Relaxed point defects in NaGaP (C2/m)

Each is one defect in a periodic cell, named by the atoms that it adds and removes. Nearby atoms may have rearranged, and its site needn't be the most stable one. Unless it was free, the lattice is the bulk crystal's, which may come from another functional.

One Ga vacancy (Ga15Na16P16, charge -1), loosely relaxed in r2SCAN+rVV10:
47
Lattice="1.2334 7.6972 -6.8757 -1.2334 7.6972 6.8757 8.3218 0 6.8685" pbc="T T T"
Na 2.095 7.702 -4.567
Na 4.006 5.734 -2.424
Na 4.014 9.656 -2.424
P 1.986 3.837 -1.569
P 1.99 7.698 -1.587
P 1.998 11.54 -1.547
Ga 1.222 5.763 -0.365
Ga 1.325 1.797 -0.338
Ga 5.988 7.686 -0.343
Ga 1.23 9.626 -0.346
Ga 1.332 13.599 -0.336
Ga 3.517 3.847 0.431
Ga 3.591 7.693 0.363
Ga 3.536 11.55 0.43
P 2.834 1.92 1.537
P 2.837 13.481 1.542
P 2.761 5.825 1.608
P 7.567 7.7 1.609
P 2.789 9.582 1.6
Na 0.72 7.709 2.3
Na 0.832 3.805 2.376
Na 5.512 5.769 2.354
Na 5.531 9.644 2.36
Na 0.834 11.592 2.366
Na 7.596 3.741 4.523
Na 7.577 7.68 4.51
Na 7.609 11.65 4.531
Na 2.684 5.88 4.633
Na 2.688 9.512 4.625
P 0.566 7.701 5.079
P 5.539 1.907 5.291
P 5.486 5.717 5.291
P 5.483 9.656 5.299
P 5.528 13.462 5.29
Ga 4.896 7.684 6.446
Ga 4.713 3.783 6.569
Ga 4.696 11.601 6.574
Ga 7.21 1.907 7.244
Ga 7.131 5.725 7.216
Ga 7.119 9.674 7.222
Ga 7.207 13.498 7.23
P 6.283 7.697 8.375
P 6.358 3.841 8.485
P 6.345 11.575 8.47
Na 4.258 5.791 9.194
Na 4.26 9.593 9.191
Na 6.237 7.682 11.317

One Ga vacancy (Ga15Na16P16, charge -3), relaxed in r2SCAN+rVV10:
47
Lattice="1.2334 7.6972 -6.8757 -1.2334 7.6972 6.8757 8.3218 0 6.8685" pbc="T T T"
Na 2.092 7.697 -4.545
Na 3.985 5.708 -2.374
Na 3.992 9.676 -2.372
P 2.013 7.695 -1.601
P 1.978 3.814 -1.546
P 1.99 11.567 -1.55
Ga 5.989 7.694 -0.362
Ga 1.329 1.794 -0.302
Ga 1.207 5.767 -0.345
Ga 1.21 9.625 -0.346
Ga 1.326 13.591 -0.303
Ga 3.555 3.822 0.427
Ga 3.605 7.692 0.362
Ga 3.557 11.564 0.426
P 2.822 5.815 1.604
P 7.56 7.699 1.605
P 2.828 9.574 1.602
P 2.726 2.012 1.658
P 2.714 13.371 1.664
Na 5.569 5.727 2.349
Na 0.755 7.696 2.334
Na 5.577 9.678 2.341
Na 0.792 3.918 2.392
Na 0.784 11.464 2.398
Na 7.586 3.73 4.494
Na 7.547 7.697 4.522
Na 7.59 11.665 4.486
Na 2.778 5.894 4.665
Na 2.779 9.492 4.662
P 0.608 7.691 5.131
P 5.623 5.688 5.218
P 5.629 9.708 5.202
P 5.521 1.901 5.273
P 5.513 13.484 5.27
Ga 4.743 3.844 6.491
Ga 4.505 7.705 6.496
Ga 4.737 11.54 6.489
Ga 7.199 1.919 7.225
Ga 7.101 5.819 7.185
Ga 7.102 9.588 7.184
Ga 7.191 13.479 7.222
P 6.361 3.878 8.433
P 6.349 11.527 8.436
P 6.377 7.706 8.469
Na 4.219 5.913 9.109
Na 4.228 9.501 9.123
Na 6.276 7.688 11.332

One Ga vacancy (Ga15Na16P16, charge -2, atomic moments summing to 0.5 μB), relaxed in r2SCAN+rVV10:
47
Lattice="1.2334 7.6972 -6.8757 -1.2334 7.6972 6.8757 8.3218 0 6.8685" pbc="T T T"
Na 2.089 7.7 -4.547
Na 3.993 5.714 -2.4
Na 3.999 9.669 -2.408
P 1.979 3.828 -1.553
P 2.009 7.698 -1.587
P 1.992 11.554 -1.546
Ga 5.989 7.689 -0.351
Ga 1.32 1.797 -0.322
Ga 1.22 5.767 -0.349
Ga 1.226 9.625 -0.342
Ga 1.324 13.597 -0.321
Ga 3.535 3.835 0.433
Ga 3.602 7.692 0.371
Ga 3.544 11.56 0.431
P 2.775 1.96 1.595
P 2.795 5.818 1.614
P 7.568 7.699 1.608
P 2.813 9.58 1.606
P 2.766 13.431 1.606
Na 0.733 7.704 2.306
Na 0.816 3.854 2.387
Na 5.552 5.741 2.356
Na 5.56 9.66 2.354
Na 0.813 11.532 2.387
Na 7.587 3.732 4.502
Na 7.566 7.69 4.522
Na 7.596 11.654 4.507
Na 2.73 5.899 4.677
Na 2.733 9.498 4.671
P 0.58 7.699 5.098
P 5.525 1.902 5.278
P 5.564 5.703 5.258
P 5.565 9.684 5.252
P 5.517 13.474 5.277
Ga 4.722 3.812 6.529
Ga 4.719 7.696 6.452
Ga 4.713 11.573 6.532
Ga 7.202 1.915 7.232
Ga 7.123 5.769 7.196
Ga 7.119 9.635 7.199
Ga 7.199 13.487 7.224
P 6.312 7.701 8.398
P 6.359 3.862 8.458
P 6.351 11.548 8.453
Na 4.233 5.845 9.138
Na 4.237 9.549 9.143
Na 6.251 7.684 11.309

One P vacancy (Ga16Na16P15, charge -1), relaxed in r2SCAN+rVV10:
47
Lattice="1.2334 7.6972 -6.8757 -1.2334 7.6972 6.8757 8.3218 0 6.8685" pbc="T T T"
Na 1.937 7.672 -4.581
Na 3.925 5.718 -2.306
Na 4.017 9.641 -2.305
P 1.966 3.674 -1.61
P 2.019 11.51 -1.545
Ga 1.247 5.993 -0.83
Ga 1.179 1.854 -0.351
Ga 5.905 7.747 -0.426
Ga 1.424 9.416 -0.352
Ga 1.208 13.432 -0.359
Ga 3.495 3.857 0.302
Ga 3.458 7.91 0.266
Ga 3.575 11.537 0.429
P 2.731 5.895 1.365
P 2.76 1.934 1.645
P 7.501 7.671 1.587
P 2.763 13.507 1.612
P 2.904 9.704 1.805
Na 0.791 3.958 2.275
Na 5.46 5.782 2.322
Na 0.79 7.771 2.341
Na 5.604 9.62 2.43
Na 0.786 11.495 2.37
Na 2.735 5.764 4.424
Na 7.568 3.933 4.51
Na 7.581 7.647 4.545
Na 7.59 11.542 4.548
Na 2.829 9.58 4.619
P 5.564 1.964 5.283
P 5.453 5.766 5.269
P 0.757 7.643 5.299
P 5.607 9.604 5.339
P 5.482 13.466 5.307
Ga 4.723 11.507 6.543
Ga 4.737 3.868 6.554
Ga 4.759 7.677 6.559
Ga 7.11 1.908 7.247
Ga 7.225 5.775 7.187
Ga 7.112 13.462 7.218
Ga 2.338 7.715 7.252
Ga 7.221 9.55 7.258
P 6.357 11.531 8.447
P 6.353 3.85 8.473
P 6.327 7.657 8.484
Na 4.319 9.635 9.223
Na 4.292 5.722 9.257
Na 6.314 7.691 11.408

One P vacancy (Ga16Na16P15, charge -3), relaxed in r2SCAN+rVV10:
47
Lattice="1.2334 7.6972 -6.8757 -1.2334 7.6972 6.8757 8.3218 0 6.8685" pbc="T T T"
Na 2.121 7.708 -4.14
Na 4.065 5.68 -2.28
Na 4.071 9.724 -2.279
P 2.009 3.729 -1.668
P 2.029 11.651 -1.625
Ga 1.25 6.036 -0.78
Ga 1.275 9.341 -0.743
Ga 1.21 1.946 -0.339
Ga 6.007 7.627 -0.262
Ga 1.219 13.455 -0.328
Ga 3.516 7.703 -0.016
Ga 3.511 3.894 0.306
Ga 3.526 11.518 0.353
P 2.707 5.868 1.414
P 2.78 9.536 1.465
P 2.804 1.963 1.655
P 2.79 13.463 1.667
P 7.813 7.732 1.771
Na 0.736 11.454 2.229
Na 0.752 3.933 2.269
Na 5.472 5.942 2.309
Na 0.724 7.726 2.254
Na 5.524 9.492 2.312
Na 2.72 5.838 4.39
Na 2.742 9.573 4.409
Na 7.552 3.953 4.586
Na 7.526 7.679 4.637
Na 7.574 11.393 4.582
P 5.406 5.768 5.261
P 0.735 7.697 5.339
P 5.431 9.592 5.274
P 5.634 13.436 5.323
P 5.592 1.905 5.377
Ga 4.716 11.542 6.547
Ga 4.724 3.849 6.567
Ga 4.722 7.688 6.551
Ga 7.187 5.71 7.213
Ga 7.185 9.691 7.249
Ga 7.184 1.924 7.347
Ga 2.331 7.705 7.291
Ga 7.163 13.501 7.319
P 6.263 3.8 8.548
P 6.301 7.69 8.463
P 6.205 11.631 8.537
Na 4.327 5.734 9.282
Na 4.332 9.644 9.307
Na 6.33 7.691 11.39

One interstitial Ga atom (Ga17Na16P16, charge +1), loosely relaxed in r2SCAN+rVV10:
49
Lattice="1.2334 7.6972 -6.8757 -1.2334 7.6972 6.8757 8.3218 0 6.8685" pbc="T T T"
Na 1.979 7.698 -4.538
Na 3.999 5.767 -2.383
Na 3.998 9.6 -2.393
P 1.977 3.822 -1.635
P 1.973 7.704 -1.631
P 1.992 11.522 -1.585
Ga 1.202 1.935 -0.364
Ga 1.188 5.764 -0.44
Ga 5.966 7.67 -0.387
Ga 1.205 9.596 -0.355
Ga 1.161 13.462 -0.403
Ga 3.559 3.865 0.31
Ga 3.561 7.668 0.309
Ga 3.544 11.568 0.372
P 2.706 5.771 1.535
P 2.826 1.914 1.551
P 7.544 7.697 1.563
P 2.816 9.613 1.555
P 2.713 13.478 1.572
Na 0.84 3.706 2.329
Na 5.482 5.776 2.295
Na 0.823 7.841 2.31
Na 5.546 9.627 2.349
Na 0.745 11.549 2.335
Na 2.703 5.769 4.445
Na 7.534 3.872 4.467
Na 7.533 7.661 4.466
Na 2.764 9.615 4.487
Na 7.519 11.303 4.669
P 5.462 5.76 5.207
P 5.561 13.468 5.21
P 5.477 1.974 5.326
P 0.716 7.696 5.26
P 5.487 9.577 5.306
Ga 4.678 3.893 6.509
Ga 4.672 7.648 6.468
Ga 4.729 11.57 6.481
Ga 7.106 5.774 7.047
Ga 7.111 1.936 7.245
Ga 2.304 7.671 7.208
Ga 7.11 9.624 7.227
Ga 7.114 13.467 7.197
P 6.323 7.652 8.432
P 6.303 11.55 8.439
P 6.334 3.915 8.452
Na 4.182 5.783 9.181
Na 4.309 9.638 9.235
Ga 7.235 5.786 10.059
Na 6.259 7.947 11.548

One interstitial Ga atom (Ga17Na16P16, charge +3), loosely relaxed in r2SCAN+rVV10:
49
Lattice="1.2334 7.6972 -6.8757 -1.2334 7.6972 6.8757 8.3218 0 6.8685" pbc="T T T"
Na 2.087 7.592 -4.618
Na 5.281 7.711 -3.323
P 2.126 7.624 -1.705
P 1.973 3.746 -1.637
P 1.945 11.51 -1.512
Ga 1.252 5.73 -0.457
Ga 6.027 7.661 -0.378
Ga 1.27 9.455 -0.378
Ga 1.237 13.462 -0.442
Ga 1.206 1.921 -0.336
Ga 3.604 3.814 0.289
Ga 3.633 7.602 0.277
Ga 3.65 11.439 0.304
P 2.776 5.72 1.508
P 7.585 7.652 1.536
P 2.845 9.532 1.509
P 2.867 1.887 1.573
P 3.414 13.41 1.677
Na 0.868 11.517 2.241
Na 0.732 3.832 2.303
Na 5.537 5.756 2.263
Na 0.71 7.644 2.287
Na 5.561 9.548 2.311
Na 7.602 3.838 4.379
Na 2.767 5.79 4.428
Na 7.644 7.637 4.431
Na 2.814 9.512 4.43
Na 7.6 11.45 4.442
Na 2.75 2.254 4.51
Na 2.826 13.05 4.55
P 5.64 13.436 5.148
P 5.592 1.861 5.193
P 5.538 5.732 5.155
P 5.602 9.58 5.188
P 0.76 7.673 5.305
Ga 4.779 3.818 6.354
Ga 4.76 7.657 6.354
Ga 4.79 11.488 6.41
Ga 7.131 5.765 7.059
Ga 2.424 7.695 7.144
Ga 7.12 9.56 7.112
Ga 7.088 1.866 7.182
Ga 7.203 13.473 7.229
P 6.406 11.531 8.316
P 6.221 3.96 8.399
P 6.153 7.512 8.425
Na 4.42 9.808 9.068
Ga 4.624 5.659 9.302
Na 6.403 7.72 11.308

One interstitial Ga atom (Ga17Na16P16, charge -1), loosely relaxed in r2SCAN+rVV10:
49
Lattice="1.2334 7.6972 -6.8757 -1.2334 7.6972 6.8757 8.3218 0 6.8685" pbc="T T T"
Na 1.97 7.682 -4.553
Na 3.959 5.737 -2.416
Na 4.002 9.584 -2.388
P 1.981 11.482 -1.668
P 2.006 3.795 -1.641
P 1.998 7.681 -1.622
Ga 1.092 13.448 -0.574
Ga 1.18 1.897 -0.406
Ga 1.241 5.739 -0.41
Ga 5.936 7.743 -0.361
Ga 1.195 9.602 -0.373
Ga 3.582 3.786 0.312
Ga 3.587 7.732 0.327
Ga 3.536 11.57 0.314
P 2.868 5.756 1.502
P 2.688 13.462 1.52
P 2.763 1.876 1.567
P 7.563 7.732 1.552
P 2.791 9.649 1.582
Na 0.849 3.788 2.239
Na 0.862 7.756 2.232
Na 0.738 11.528 2.31
Na 5.562 5.806 2.358
Na 5.518 9.604 2.355
Na 2.727 5.74 4.417
Na 7.542 3.894 4.523
Na 7.55 7.673 4.512
Na 2.784 9.582 4.491
Na 7.439 11.45 4.635
P 0.743 7.708 5.21
P 5.488 2.003 5.295
P 5.517 5.793 5.307
P 5.507 9.571 5.275
P 5.402 13.479 5.31
Ga 4.682 3.912 6.528
Ga 4.674 7.673 6.517
Ga 4.706 11.508 6.507
Ga 7.107 1.992 7.219
Ga 2.292 7.659 7.181
Ga 7.104 9.591 7.231
Ga 7.073 13.484 7.161
Ga 7.25 5.782 7.331
P 6.314 11.559 8.436
P 6.235 3.855 8.495
P 6.227 7.731 8.494
Na 4.26 9.69 9.231
Na 4.209 5.791 9.281
Ga 7.385 5.787 9.995
Na 6.185 7.825 11.499

One interstitial Ga atom (Ga17Na16P16, charge -3), loosely relaxed in r2SCAN+rVV10:
49
Lattice="1.2334 7.6972 -6.8757 -1.2334 7.6972 6.8757 8.3218 0 6.8685" pbc="T T T"
Na 2.104 7.847 -4.615
Na 3.993 5.744 -2.292
P 1.836 11.515 -1.801
P 2.266 7.805 -1.741
P 1.977 3.871 -1.526
Ga 1.23 9.578 -0.507
Ga 1.21 13.487 -0.546
Ga 1.167 1.809 -0.385
Ga 1.147 5.93 -0.369
Ga 6.127 7.762 -0.311
Ga 3.471 11.578 0.097
Ga 3.636 3.869 0.286
Ga 3.697 7.754 0.252
P 2.8 9.672 1.475
P 2.745 13.471 1.479
P 2.976 1.947 1.567
P 3.018 5.819 1.56
P 7.68 7.584 1.666
P 6.365 11.522 1.906
Na 0.866 3.87 2.177
Na 0.857 7.605 2.215
Na 5.735 5.626 2.401
Na 5.437 8.924 2.497
Na 0.841 11.565 2.454
Ga 4.246 11.534 3.011
Na 2.946 2.039 4.444
Na 2.964 5.655 4.442
Na 7.454 11.549 4.42
Na 7.65 3.816 4.587
Na 7.736 7.595 4.605
Na 2.769 9.653 4.612
P 1.018 7.579 5.111
P 5.616 9.514 5.298
P 5.585 13.541 5.283
P 5.671 1.963 5.351
P 5.708 5.696 5.407
Ga 4.8 11.532 6.396
Ga 4.636 3.835 6.476
Ga 4.882 7.609 6.597
Ga 2.431 7.693 7.134
Ga 7.214 9.504 7.22
Ga 7.209 13.508 7.195
Ga 7.086 2.209 7.571
Ga 7.115 5.466 7.654
P 6.496 11.521 8.355
P 6.385 7.77 8.58
Na 4.457 9.757 9.256
Na 4.158 6.431 9.378
Na 6.481 7.767 11.499

One interstitial P atom (Ga16Na16P17, charge +1), relaxed in r2SCAN+rVV10:
49
Lattice="1.2334 7.6972 -6.8757 -1.2334 7.6972 6.8757 8.3218 0 6.8685" pbc="T T T"
Na 1.981 7.776 -4.496
Na 3.984 5.709 -2.372
Na 4.034 9.567 -2.382
P 1.978 3.84 -1.591
P 2.032 7.693 -1.614
P 2.084 11.549 -1.526
Ga 1.22 1.894 -0.404
Ga 1.219 5.78 -0.401
Ga 1.17 9.6 -0.396
Ga 1.161 13.503 -0.406
Ga 5.97 7.71 -0.296
Ga 3.576 3.851 0.337
Ga 3.555 7.731 0.315
Ga 3.42 11.577 0.539
P 2.794 1.929 1.576
P 2.796 5.802 1.551
P 7.607 7.667 1.602
P 2.669 9.604 1.568
P 2.644 13.529 1.588
P 5.742 11.508 1.809
Na 5.565 5.655 2.299
Na 0.749 7.667 2.352
Na 0.709 11.565 2.388
Na 0.925 3.871 2.461
Na 5.279 8.944 2.554
Na 7.449 11.535 4.439
Na 7.579 3.839 4.497
Na 2.799 5.838 4.471
Na 7.61 7.717 4.532
Na 2.753 9.687 4.496
P 0.805 7.691 5.24
P 5.55 1.887 5.271
P 5.524 5.795 5.261
P 5.478 9.571 5.301
P 5.483 13.505 5.305
Ga 4.802 3.838 6.339
Ga 4.726 11.541 6.488
Ga 4.711 7.681 6.567
Ga 7.174 1.833 7.179
Ga 7.157 5.849 7.176
Ga 2.308 7.692 7.205
Ga 7.105 9.61 7.176
Ga 7.114 13.469 7.186
P 6.633 3.846 8.403
P 6.361 11.539 8.412
P 6.358 7.713 8.458
Na 4.332 9.717 9.185
Na 4.052 6.387 9.416
Na 6.38 7.654 11.392

One interstitial P atom (Ga16Na16P17, charge +3), relaxed in r2SCAN+rVV10:
49
Lattice="1.2334 7.6972 -6.8757 -1.2334 7.6972 6.8757 8.3218 0 6.8685" pbc="T T T"
Na 1.955 7.696 -4.539
Na 4.066 9.699 -2.413
P 2.215 7.663 -1.649
P 1.996 3.833 -1.545
P 1.978 11.504 -1.528
P 0.228 7.667 -0.704
Ga 6.008 7.681 -0.431
Ga 1.2 1.89 -0.347
Ga 1.199 13.488 -0.342
Ga 1.515 5.685 -0.236
Ga 1.45 9.676 -0.207
Ga 3.636 3.805 0.44
Ga 3.689 7.687 0.431
Ga 3.612 11.601 0.388
P 7.566 7.7 1.464
P 2.775 1.912 1.591
P 2.86 9.644 1.631
P 2.787 13.495 1.576
P 2.825 5.783 1.689
Na 5.567 5.67 2.261
Na 5.588 9.719 2.252
Na 0.781 3.797 2.416
Na 0.725 7.694 2.372
Na 0.788 11.608 2.411
Na 7.013 7.704 4.059
Na 7.578 3.824 4.491
Na 2.76 9.568 4.528
Na 7.575 11.563 4.467
Na 2.86 13.335 4.457
Na 2.753 5.801 4.568
P 5.521 1.92 5.25
P 5.541 13.444 5.247
P 5.497 5.729 5.277
P 0.748 7.683 5.262
P 5.491 9.665 5.284
Ga 4.75 3.811 6.488
Ga 4.665 7.694 6.478
Ga 4.738 11.596 6.517
Ga 7.137 1.915 7.139
Ga 6.913 5.843 7.181
Ga 2.31 7.706 7.217
Ga 6.885 9.562 7.234
Ga 7.146 13.463 7.158
P 6.419 3.876 8.375
P 6.419 11.532 8.424
P 6.23 7.692 8.494
Na 4.276 5.765 9.241
Na 4.269 9.624 9.244
Na 6.326 7.683 11.399

One interstitial P atom (Ga16Na16P17, charge -1), relaxed in r2SCAN+rVV10:
49
Lattice="1.2334 7.6972 -6.8757 -1.2334 7.6972 6.8757 8.3218 0 6.8685" pbc="T T T"
Na 2.174 7.7 -4.33
P 3.413 7.676 -1.809
P 1.914 3.89 -1.628
P 1.296 7.693 -1.577
P 1.891 11.515 -1.615
Ga 1.169 2.003 -0.343
Ga 1.018 5.744 -0.312
Ga 1.016 9.646 -0.303
Ga 1.166 13.419 -0.334
Ga 6.153 7.677 -0.177
Ga 3.523 3.925 0.291
Ga 3.515 11.463 0.299
Ga 3.793 7.679 0.464
P 2.799 1.995 1.54
P 2.691 5.811 1.532
P 2.683 9.565 1.522
P 2.806 13.402 1.543
P 7.793 7.716 1.692
Na 0.655 3.825 2.328
Na 5.467 5.821 2.339
Na 0.664 7.689 2.296
Na 5.473 9.554 2.32
Na 0.657 11.575 2.32
Na 2.997 12.926 4.335
Na 2.961 2.444 4.35
Na 7.15 7.676 4.396
Na 2.626 5.838 4.493
Na 2.632 9.543 4.489
Na 7.481 3.897 4.564
Na 7.477 11.441 4.554
P 5.36 5.716 5.296
P 0.639 7.701 5.324
P 5.366 9.635 5.282
P 5.593 1.881 5.357
P 5.617 13.478 5.357
Ga 4.63 7.687 6.511
Ga 4.69 11.606 6.548
Ga 4.678 3.753 6.554
Ga 7.153 1.96 7.307
Ga 6.976 5.699 7.269
Ga 2.274 7.698 7.25
Ga 6.976 9.693 7.273
Ga 7.159 13.451 7.321
P 6.237 7.699 8.44
P 6.178 3.817 8.546
P 6.177 11.585 8.539
Na 4.276 5.825 9.278
Na 4.268 9.579 9.28
Na 6.296 7.684 11.358

One interstitial P atom (Ga16Na16P17, charge -3), relaxed in r2SCAN+rVV10:
49
Lattice="1.2334 7.6972 -6.8757 -1.2334 7.6972 6.8757 8.3218 0 6.8685" pbc="T T T"
Na 2.011 7.513 -4.711
Na 3.869 9.472 -2.506
Na 4.006 5.8 -2.34
P 1.966 3.868 -1.643
P 1.916 7.651 -1.591
P 2.29 11.473 -1.409
Ga 0.924 13.384 -1.068
Ga 5.959 7.769 -0.468
Ga 1.074 1.964 -0.375
Ga 1.165 5.738 -0.327
Ga 1.272 9.618 -0.325
Ga 3.533 3.774 0.312
Ga 3.609 7.725 0.345
Ga 3.759 11.514 0.493
P 2.637 1.9 1.535
P 2.89 5.749 1.525
P 7.551 7.815 1.485
P 2.777 9.559 1.671
P 3.052 13.43 1.751
Na 0.84 11.648 2.189
Na 5.61 5.816 2.332
Na 5.625 9.874 2.301
Na 0.779 7.636 2.399
Na 0.941 3.889 2.527
Na 7.464 3.691 4.508
Na 2.789 5.79 4.487
Na 7.495 7.661 4.467
Na 2.742 9.623 4.533
P 5.271 1.745 4.828
Na 7.536 11.337 4.779
P 5.473 9.592 5.163
P 5.522 5.666 5.358
P 0.83 7.738 5.367
P 5.417 13.41 5.379
Ga 4.882 3.519 6.443
Ga 4.714 7.702 6.498
Ga 4.693 11.469 6.514
Ga 7.14 9.662 7.142
Ga 7.1 13.507 7.153
Ga 6.99 2.288 7.336
Ga 7.1 5.787 7.321
Ga 2.322 7.618 7.28
P 6.331 7.846 8.328
P 6.344 11.56 8.437
P 6.541 4.179 8.997
Na 4.193 9.6 8.977
Na 4.472 5.968 9.462
P 7.445 5.725 10.353
Na 6.286 7.929 11.391

One interstitial P atom (Ga16Na16P17, charge -2, atomic moments summing to 0.5 μB), loosely relaxed in r2SCAN+rVV10:
49
Lattice="1.2334 7.6972 -6.8757 -1.2334 7.6972 6.8757 8.3218 0 6.8685" pbc="T T T"
Na 2.053 7.56 -4.624
Na 4.029 9.488 -2.407
Na 3.997 5.745 -2.302
P 1.952 3.847 -1.594
P 1.98 7.663 -1.582
P 2.27 11.46 -1.462
Ga 0.889 13.363 -1.197
Ga 1.197 1.897 -0.363
Ga 1.24 9.627 -0.363
Ga 1.204 5.764 -0.311
Ga 5.955 7.742 -0.321
Ga 3.563 3.8 0.347
Ga 3.575 7.751 0.385
Ga 3.611 11.603 0.514
P 2.739 1.913 1.598
P 2.874 5.77 1.559
P 7.615 7.709 1.568
P 2.721 9.608 1.657
P 3.006 13.49 1.801
Na 0.811 11.683 2.225
Na 5.594 5.789 2.345
Na 5.516 9.674 2.254
Na 0.747 7.64 2.397
Na 0.869 3.875 2.483
Na 7.529 3.856 4.495
Na 2.796 5.8 4.494
Na 7.533 7.679 4.522
Na 2.716 9.641 4.504
Na 7.51 11.255 4.548
P 5.488 1.949 5.25
P 5.439 9.63 5.15
P 5.515 5.761 5.313
P 0.85 7.714 5.332
P 5.41 13.499 5.371
Ga 4.69 7.745 6.479
Ga 4.701 11.521 6.497
Ga 4.722 3.846 6.573
Ga 7.113 9.67 7.097
Ga 7.147 13.464 7.119
Ga 7.131 1.958 7.201
Ga 7.15 5.817 7.332
Ga 2.332 7.616 7.286
P 6.305 7.845 8.322
P 6.346 11.551 8.414
P 6.391 3.846 8.503
Na 4.258 9.642 9.165
Na 4.489 5.826 9.415
P 7.315 5.689 10.267
Na 6.258 7.904 11.347

Na in place of one P atom (Ga16Na17P15, charge -2), relaxed in r2SCAN+rVV10:
48
Lattice="1.2334 7.6972 -6.8757 -1.2334 7.6972 6.8757 8.3218 0 6.8685" pbc="T T T"
Na 2.144 7.693 -5.486
Na 1.956 7.74 -2.747
Na 4.169 5.572 -2.26
P 2.013 3.789 -1.664
P 2.056 11.555 -1.611
Ga 1.178 5.962 -0.615
Ga 1.2 9.424 -0.521
Ga 1.206 2.051 -0.388
Ga 1.227 13.319 -0.372
Ga 5.987 7.623 -0.217
Ga 3.476 7.708 0.011
Ga 3.514 3.908 0.353
Ga 3.546 11.491 0.413
P 2.697 5.866 1.461
P 2.771 9.533 1.534
P 2.845 1.964 1.684
P 2.838 13.448 1.697
P 7.873 7.74 1.898
Na 0.751 3.896 2.299
Na 0.739 11.491 2.278
Na 5.462 5.96 2.359
Na 0.726 7.716 2.351
Na 5.522 9.479 2.359
Na 2.707 5.833 4.445
Na 2.733 9.561 4.478
Na 2.97 2.115 4.62
Na 7.535 3.972 4.611
Na 7.58 11.37 4.61
Na 7.413 7.673 4.779
P 5.398 5.749 5.318
P 5.434 9.615 5.331
P 5.63 1.895 5.449
P 0.721 7.68 5.413
P 5.668 13.441 5.388
Ga 4.728 3.837 6.626
Ga 4.744 7.691 6.585
Ga 4.713 11.553 6.602
Ga 7.148 5.694 7.285
Ga 2.391 7.698 7.311
Ga 7.143 9.733 7.326
Ga 7.162 1.957 7.4
Ga 7.143 13.464 7.366
P 6.32 7.704 8.496
P 6.248 3.813 8.612
P 6.176 11.634 8.601
Na 4.349 5.763 9.337
Na 4.353 9.626 9.366
Na 6.337 7.692 11.414

Na in place of one P atom (Ga16Na17P15, charge -4), loosely relaxed in r2SCAN+rVV10:
48
Lattice="1.2334 7.6972 -6.8757 -1.2334 7.6972 6.8757 8.3218 0 6.8685" pbc="T T T"
Na 2.119 8.182 -4.563
Na 0.973 5.826 -3.59
Na 4.081 9.762 -2.372
Na 3.954 5.961 -2.223
P 1.948 3.878 -1.633
Ga 1.714 8.202 -1.618
P 2.156 11.648 -1.509
Ga 1.161 6.061 -0.492
Ga 1.215 2.016 -0.382
Ga 1.26 13.482 -0.384
Ga 5.855 7.674 -0.289
Ga 3.564 4.041 0.329
Ga 3.337 7.947 0.269
Ga 3.531 11.5 0.474
P 2.892 2.1 1.557
P 2.747 5.899 1.571
P 7.698 7.729 1.646
P 2.688 13.548 1.692
P 3.135 9.672 1.911
Na 0.837 11.212 1.892
Na 0.82 7.899 2.212
Na 0.833 4.005 2.445
Na 5.429 6.019 2.375
Na 5.481 13.319 2.403
Na 5.733 9.616 2.555
Na 2.761 5.931 4.525
Na 7.365 7.757 4.601
Na 7.459 3.836 4.703
Na 2.812 9.728 4.666
Na 7.764 11.306 4.754
P 0.746 7.781 5.326
P 5.572 13.457 5.287
P 5.535 1.938 5.396
P 5.473 5.805 5.356
P 5.513 9.645 5.475
Ga 4.761 11.632 6.628
Ga 4.719 3.888 6.654
Ga 4.754 7.703 6.67
Ga 7.137 13.512 7.204
Ga 7.171 1.951 7.319
Ga 7.168 5.748 7.35
Ga 2.321 7.74 7.299
Ga 7.402 9.529 7.258
P 6.391 3.805 8.61
P 6.252 7.596 8.612
P 6.207 11.771 8.644
Na 4.397 9.687 9.284
Na 6.324 7.665 11.46

Na in place of one P atom (Ga16Na17P15, charge +1, atomic moments summing to 0.5 μB), relaxed in r2SCAN+rVV10:
48
Lattice="1.2334 7.6972 -6.8757 -1.2334 7.6972 6.8757 8.3218 0 6.8685" pbc="T T T"
Na 1.897 7.794 -4.853
Na 3.991 9.795 -2.323
Na 3.607 6.381 -2.219
P 2.064 3.86 -1.611
P 1.955 11.533 -1.528
Ga 1.17 5.935 -0.456
Ga 1.162 2.009 -0.354
Ga 5.861 7.81 -0.406
Ga 1.331 9.469 -0.325
Ga 1.116 13.429 -0.336
Ga 3.509 3.935 0.386
Ga 3.421 7.93 0.352
Ga 3.508 11.593 0.404
P 2.711 5.928 1.517
P 7.499 7.729 1.548
P 2.716 2.002 1.648
P 2.713 13.548 1.668
P 2.792 9.742 1.8
Na 5.573 9.527 2.347
Na 0.702 3.967 2.35
Na 5.462 5.837 2.376
Na 0.695 7.773 2.414
Na 0.687 11.576 2.368
Na 3.744 11.691 3.722
Na 7.568 3.948 4.546
Na 2.697 5.779 4.518
Na 7.521 11.625 4.541
Na 7.595 7.715 4.572
Na 2.69 9.285 4.671
P 5.492 2.02 5.294
P 5.45 5.833 5.307
P 5.484 9.701 5.306
P 5.359 13.525 5.295
P 0.638 7.671 5.373
Ga 4.671 3.924 6.56
Ga 4.695 7.758 6.55
Ga 4.686 11.58 6.634
Ga 7.061 2.023 7.221
Ga 7.074 5.837 7.229
Ga 7.15 9.635 7.228
Ga 7.032 13.483 7.213
Ga 2.274 7.76 7.288
P 6.259 3.926 8.492
P 6.296 7.768 8.458
P 6.32 11.567 8.472
Na 4.302 5.988 9.179
Na 4.26 9.715 9.253
Na 6.238 7.753 11.419
